Relaxed structures from a DFT study of these cases:
- off-center H on W's site in W (Im-3m)
- interstitial H in W (Im-3m)

They can include metastable forms and reference structures, such as a clean host or a free molecule. Learned potentials proposed many of the starting structures, and made any amorphous part.

A periodic cell (1 H and 216 W atoms), relaxed in r2SCAN:
217
Lattice="-9.507 9.507 9.507 9.507 -9.507 9.507 9.507 9.507 -9.507" pbc="T T T"
W 11.091 7.912 -7.914
W 6.336 6.336 -6.336
W 9.506 6.336 -6.337
W 6.336 9.507 -6.337
W 9.503 9.505 -6.335
W 4.755 4.755 -4.755
W 7.923 4.753 -4.753
W 11.091 4.753 -4.753
W 4.753 7.923 -4.753
W 7.922 7.922 -4.752
W 4.753 11.092 -4.753
W 6.34 3.17 -3.17
W 9.507 3.169 -3.169
W 12.676 3.169 -3.169
W 3.17 6.34 -3.17
W 6.338 6.338 -3.168
W 9.507 6.338 -3.168
W 3.169 9.508 -3.169
W 6.337 9.507 -3.168
W 3.169 12.675 -3.169
W 4.757 1.587 -1.588
W 7.923 1.585 -1.585
W 11.091 1.585 -1.585
W 14.26 1.585 -1.585
W 1.584 4.759 -1.586
W 4.755 4.755 -1.586
W 7.923 4.753 -1.584
W 11.091 4.754 -1.585
W 1.584 7.924 -1.585
W 4.753 7.923 -1.584
W 7.922 7.922 -1.584
W 1.584 11.092 -1.585
W 4.754 11.091 -1.584
W 1.584 14.26 -1.584
W 6.344 -0.001 0
W 9.508 0 0
W 12.675 0 0
W 15.839 -0.001 0
H 1.584 0.792 0
W 3.178 3.179 0
W 6.341 3.169 0
W 9.508 3.169 0
W 12.675 3.169 0
W 15.842 3.169 0
W 0 6.339 0
W 3.169 6.339 0
W 6.339 6.339 0
W 9.507 6.338 0
W 0 9.507 0
W 3.169 9.507 0
W 6.338 9.507 0
W 0 12.675 0
W 3.169 12.675 0
W -0.002 15.839 0
W 3.171 15.839 0
W 7.924 -1.585 1.585
W 11.091 -1.584 1.584
W 14.258 -1.585 1.585
W -1.588 1.587 1.588
W 1.584 1.614 1.64
W 4.757 1.587 1.588
W 7.923 1.585 1.585
W 11.091 1.585 1.585
W 14.26 1.585 1.585
W -1.586 4.755 1.586
W 1.584 4.759 1.586
W 4.755 4.755 1.586
W 7.923 4.753 1.584
W 11.091 4.754 1.585
W -1.584 7.923 1.584
W 1.584 7.924 1.585
W 4.753 7.923 1.584
W 7.922 7.922 1.584
W -1.585 11.091 1.584
W 1.584 11.092 1.585
W 4.754 11.091 1.584
W -1.585 14.258 1.585
W 1.584 14.26 1.584
W 3.17 -3.171 3.17
W 6.34 -3.171 3.171
W 9.507 -3.168 3.168
W 12.676 -3.168 3.168
W 3.173 -0.002 3.172
W 6.34 0 3.17
W 9.507 0.001 3.169
W 12.675 0.001 3.169
W -3.171 3.17 3.17
W -0.005 3.177 3.177
W 3.174 3.177 3.177
W 6.34 3.17 3.17
W 9.507 3.169 3.169
W 12.676 3.169 3.169
W -3.169 6.338 3.168
W -0.001 6.34 3.17
W 3.17 6.34 3.17
W 6.338 6.338 3.168
W 9.507 6.338 3.168
W -3.168 9.507 3.168
W 0 9.508 3.169
W 3.169 9.508 3.169
W 6.337 9.507 3.168
W -3.169 12.675 3.168
W 0 12.675 3.169
W 3.169 12.675 3.169
W 4.753 -4.754 4.754
W 7.921 -4.752 4.752
W 11.091 -4.751 4.75
W 1.584 -1.584 4.756
W 4.754 -1.585 4.755
W 7.923 -1.584 4.754
W 11.091 -1.584 4.753
W -1.586 1.585 4.756
W 1.584 1.586 4.76
W 4.755 1.585 4.756
W 7.923 1.585 4.754
W 11.091 1.585 4.754
W -4.754 4.753 4.753
W -1.586 4.755 4.755
W 1.584 4.756 4.757
W 4.755 4.755 4.755
W 7.923 4.753 4.753
W 11.091 4.753 4.753
W -4.753 7.922 4.752
W -1.584 7.923 4.753
W 1.584 7.923 4.753
W 4.753 7.923 4.753
W 7.922 7.922 4.752
W -4.752 11.092 4.751
W -1.584 11.092 4.753
W 1.584 11.092 4.753
W 4.753 11.092 4.753
W 6.336 -6.337 6.337
W 9.502 -6.33 6.33
W 12.681 -6.33 6.33
W 3.169 -3.169 6.339
W 6.338 -3.169 6.339
W 9.506 -3.167 6.337
W 0 0 6.338
W 3.169 0 6.338
W 6.339 0 6.338
W 9.507 0.001 6.338
W -3.169 3.168 6.339
W -0.001 3.17 6.34
W 3.17 3.17 6.34
W 6.338 3.168 6.339
W 9.507 3.169 6.338
W -6.337 6.336 6.337
W -3.167 6.336 6.336
W 0 6.339 6.339
W 3.169 6.339 6.339
W 6.336 6.336 6.336
W 9.506 6.336 6.337
W -6.334 9.505 6.335
W -3.167 9.507 6.337
W 0 9.507 6.338
W 3.169 9.507 6.338
W 6.336 9.507 6.337
W 9.503 9.505 6.335
W 7.919 -7.92 7.919
W 4.753 -4.753 7.923
W 7.921 -4.751 7.921
W 1.584 -1.584 7.923
W 4.753 -1.585 7.923
W 7.923 -1.584 7.923
W -1.584 1.584 7.923
W 1.584 1.584 7.923
W 4.753 1.584 7.923
W 7.922 1.584 7.923
W -4.753 4.752 7.922
W -1.584 4.752 7.923
W 1.584 4.754 7.923
W 4.753 4.752 7.923
W 7.922 4.752 7.922
W -4.745 7.915 7.918
W -1.583 7.922 7.922
W 1.584 7.923 7.922
W 4.752 7.922 7.922
W 7.914 7.915 7.918
W 11.091 7.912 7.914
W 9.498 -6.328 9.507
W 3.169 -3.169 9.507
W 6.337 -3.168 9.507
W 0 0 9.507
W 3.169 0 9.507
W 6.338 0 9.507
W -3.169 3.168 9.507
W 0 3.169 9.507
W 3.169 3.169 9.507
W 6.338 3.168 9.507
W -3.166 6.335 9.507
W 0 6.338 9.507
W 3.169 6.338 9.507
W 6.335 6.335 9.507
W -6.282 9.477 9.507
W 9.451 9.477 9.507
W 4.753 -4.753 11.091
W 1.584 -1.584 11.091
W 4.753 -1.585 11.091
W -1.584 1.584 11.091
W 1.584 1.584 11.09
W 4.753 1.584 11.091
W -4.753 4.752 11.092
W -1.584 4.752 11.091
W 1.584 4.754 11.091
W 4.753 4.752 11.091
W -4.745 7.915 11.096
W 7.914 7.915 11.096
W 3.169 -3.169 12.675
W 0 0 12.675
W 3.169 0 12.675
W -3.169 3.168 12.675
W -0.001 3.17 12.674
W 3.17 3.17 12.674
W 1.584 -1.584 14.258
W -1.586 1.585 14.258
W 1.584 1.586 14.254
W 1.584 1.614 17.374

A periodic cell (1 H and 215 W atoms), relaxed in r2SCAN:
216
Lattice="-9.507 9.507 9.507 9.507 -9.507 9.507 9.507 9.507 -9.507" pbc="T T T"
W 7.935 7.935 -7.936
W 7.923 11.08 -7.922
W 9.507 9.505 -6.366
W 6.347 6.347 -6.347
W 9.507 6.344 -6.345
W 6.344 9.505 -6.344
W 4.754 4.754 -4.754
W 7.924 4.758 -4.758
W 11.09 4.758 -4.758
W 4.757 7.924 -4.757
W 7.924 7.924 -4.752
W 4.757 11.09 -4.757
W 3.16 3.159 -3.16
W 6.334 3.169 -3.169
W 9.507 3.17 -3.17
W 12.68 3.169 -3.169
W 3.169 6.334 -3.169
W 6.338 6.337 -3.173
W 9.507 6.338 -3.17
W 3.169 9.507 -3.169
W 6.339 9.507 -3.171
W 3.169 12.68 -3.169
W 4.755 1.584 -1.584
W 7.922 1.584 -1.585
W 11.092 1.584 -1.585
W 14.259 1.584 -1.584
W 4.75 4.75 -1.584
W 1.584 4.758 -1.584
W 7.921 4.753 -1.586
W 11.093 4.753 -1.586
W 1.585 7.923 -1.585
W 4.754 7.922 -1.586
W 7.923 7.922 -1.585
W 1.585 11.092 -1.585
W 4.754 11.093 -1.586
W 1.583 14.258 -1.583
W 6.331 0 0
W 9.507 0 0
W 12.683 0 0
W 0 3.153 0.001
W 3.166 3.165 0
W 6.336 3.168 0
W 9.507 3.169 0
W 12.678 3.168 0
W 0 6.331 0.001
W 3.169 6.337 0
W 6.338 6.338 0
W 9.507 6.338 0
W 0 9.507 0
W 3.169 9.507 0
W 6.338 9.507 0
W 0 12.683 0
W 3.168 12.677 0
W 0 15.875 0
W 1.572 -1.572 1.571
W 4.756 -1.584 1.583
W 7.922 -1.585 1.584
W 11.092 -1.585 1.584
W 14.258 -1.584 1.583
W 1.584 1.573 1.585
W 4.757 1.583 1.583
W 7.922 1.584 1.584
W 11.092 1.584 1.584
W 14.257 1.583 1.583
W 4.75 4.75 1.584
W -1.584 4.758 1.584
W 1.584 4.758 1.584
W 7.921 4.753 1.585
W 11.093 4.753 1.585
W -1.585 7.923 1.585
W 1.585 7.923 1.585
W 4.754 7.922 1.586
W 7.923 7.922 1.585
W -1.585 11.092 1.585
W 1.585 11.092 1.585
W 4.754 11.093 1.586
W -1.583 14.259 1.583
W 1.583 14.259 1.583
W 3.16 -3.16 3.16
W 6.334 -3.17 3.169
W 9.507 -3.169 3.169
W 12.68 -3.17 3.169
W 3.163 -0.002 3.163
W 6.336 0 3.168
W 9.507 0 3.169
W 12.678 0 3.168
W -3.16 3.158 3.16
W 0 3.165 3.165
W 3.16 3.158 3.16
W 6.334 3.169 3.169
W 9.507 3.169 3.17
W 12.68 3.169 3.169
W -3.17 6.334 3.17
W 0 6.338 3.169
W 3.17 6.334 3.17
W 6.338 6.337 3.173
W 9.507 6.338 3.17
W -3.169 9.507 3.169
W 0 9.507 3.169
W 3.169 9.507 3.169
W 6.339 9.507 3.171
W -3.169 12.68 3.169
W 0 12.677 3.168
W 3.169 12.68 3.169
W 4.749 -1.583 4.749
W 4.75 1.583 4.75
W -1.584 4.75 4.75
W 1.584 4.75 4.75
W 4.753 -4.753 4.753
W 7.922 -4.757 4.757
W 11.091 -4.757 4.757
W 1.583 -1.583 4.755
W 7.921 -1.585 4.753
W 11.093 -1.585 4.753
W -1.583 1.584 4.756
W 1.583 1.584 4.756
W 7.921 1.586 4.753
W 11.093 1.586 4.753
W -4.754 4.754 4.754
W 4.754 4.754 4.754
W 7.924 4.757 4.758
W 11.09 4.757 4.758
W -4.757 7.923 4.757
W -1.586 7.922 4.754
W 1.586 7.922 4.754
W 4.757 7.923 4.757
W 7.924 7.923 4.751
W -4.757 11.09 4.757
W -1.586 11.093 4.754
W 1.586 11.093 4.754
W 4.757 11.09 4.757
W 6.347 -6.348 6.347
W 9.507 -6.342 6.341
W 3.169 -3.17 6.334
W 6.338 -3.173 6.338
W 9.507 -3.17 6.339
W 0 0 6.331
W 3.168 0 6.336
W 6.338 0 6.338
W 9.507 0 6.338
W -3.169 3.169 6.334
W 0 3.168 6.337
W 3.169 3.169 6.334
W 6.338 3.173 6.338
W 9.507 3.17 6.339
W -6.347 6.347 6.347
W -3.173 6.337 6.338
W 0 6.338 6.338
W 3.173 6.337 6.338
W 6.347 6.347 6.347
W 9.507 6.343 6.344
W -6.344 9.504 6.344
W -3.171 9.507 6.339
W 0 9.507 6.338
W 3.171 9.507 6.339
W 6.344 9.504 6.344
W 9.507 9.501 6.363
W 4.757 -4.757 7.923
W 7.923 -4.749 7.923
W 1.584 -1.585 7.922
W 4.753 -1.585 7.921
W 7.922 -1.584 7.922
W -1.585 1.584 7.922
W 1.585 1.584 7.922
W 4.753 1.586 7.921
W 7.922 1.585 7.922
W -4.758 4.757 7.924
W -1.586 4.753 7.921
W 1.586 4.753 7.921
W 4.758 4.757 7.924
W 7.924 4.752 7.924
W -7.935 7.933 7.934
W -4.751 7.923 7.924
W -1.585 7.922 7.923
W 1.585 7.922 7.923
W 4.751 7.923 7.924
W 7.935 7.933 7.934
W -7.925 11.077 7.925
W 7.925 11.077 7.925
H 9.507 -8.225 9.373
W 6.341 -6.342 9.507
W 3.169 -3.169 9.507
W 6.338 -3.17 9.507
W 0 0 9.507
W 3.169 0 9.507
W 6.338 0 9.507
W -3.17 3.17 9.507
W 0 3.169 9.507
W 3.17 3.17 9.507
W 6.339 3.17 9.507
W -6.344 6.344 9.507
W -3.17 6.338 9.507
W 0 6.338 9.507
W 3.17 6.338 9.507
W 6.344 6.344 9.507
W -6.365 9.503 9.508
W 6.365 9.503 9.508
W 4.757 -4.757 11.091
W 1.584 -1.585 11.092
W 4.753 -1.585 11.093
W -1.585 1.584 11.092
W 1.585 1.584 11.092
W 4.753 1.586 11.093
W -4.758 4.757 11.09
W -1.586 4.753 11.093
W 1.586 4.753 11.093
W 4.758 4.757 11.09
W 3.169 -3.17 12.679
W 0 0 12.682
W 3.168 0 12.678
W -3.169 3.169 12.68
W 0 3.168 12.678
W 3.169 3.169 12.68
W 1.583 -1.584 14.258
W -1.583 1.583 14.258
W 1.583 1.583 14.258
